Relaxed structures from a DFT study of a 4-layer stack of BN in Ab Bc Ca Ab stacking; sites lettered from the bottom, anions in capitals

They can include metastable forms, forms that only their symmetry keeps from distorting, and reference structures, such as a clean host or a free molecule. Many lattices were held, and may come from another functional.

A free-standing sheet (4 B and 4 N atoms), relaxed in r2SCAN+rVV10:
8
Lattice="2.1632 -1.2489 0 2.1632 1.2489 0 0 0 24" pbc="T T F"
N 0 0 7.088
B 1.442 0 7.09
N 1.442 0 10.366
B 2.884 0 10.367
B 0 0 13.633
N 2.884 0 13.633
N 0 0 16.912
B 1.442 0 16.911

A free-standing sheet (4 B and 4 N atoms), relaxed in rev-vdW-DF2:
8
Lattice="2.1726 -1.2544 0 2.1726 1.2544 0 0 0 24" pbc="T T F"
N 0 0 7.095
B 1.448 0 7.097
N 1.448 0 10.368
B 2.897 0 10.369
B 0 0 13.632
N 2.897 0 13.631
N 0 0 16.904
B 1.448 0 16.904

A free-standing sheet (4 B and 4 N atoms), relaxed in LDA:
8
Lattice="2.156 -1.2447 0 2.156 1.2447 0 0 0 24" pbc="T T F"
N 0 0 7.154
B 1.437 0 7.156
N 1.437 0 10.382
B 2.875 0 10.383
B 0 0 13.617
N 2.875 0 13.616
N 0 0 16.846
B 1.437 0 16.844
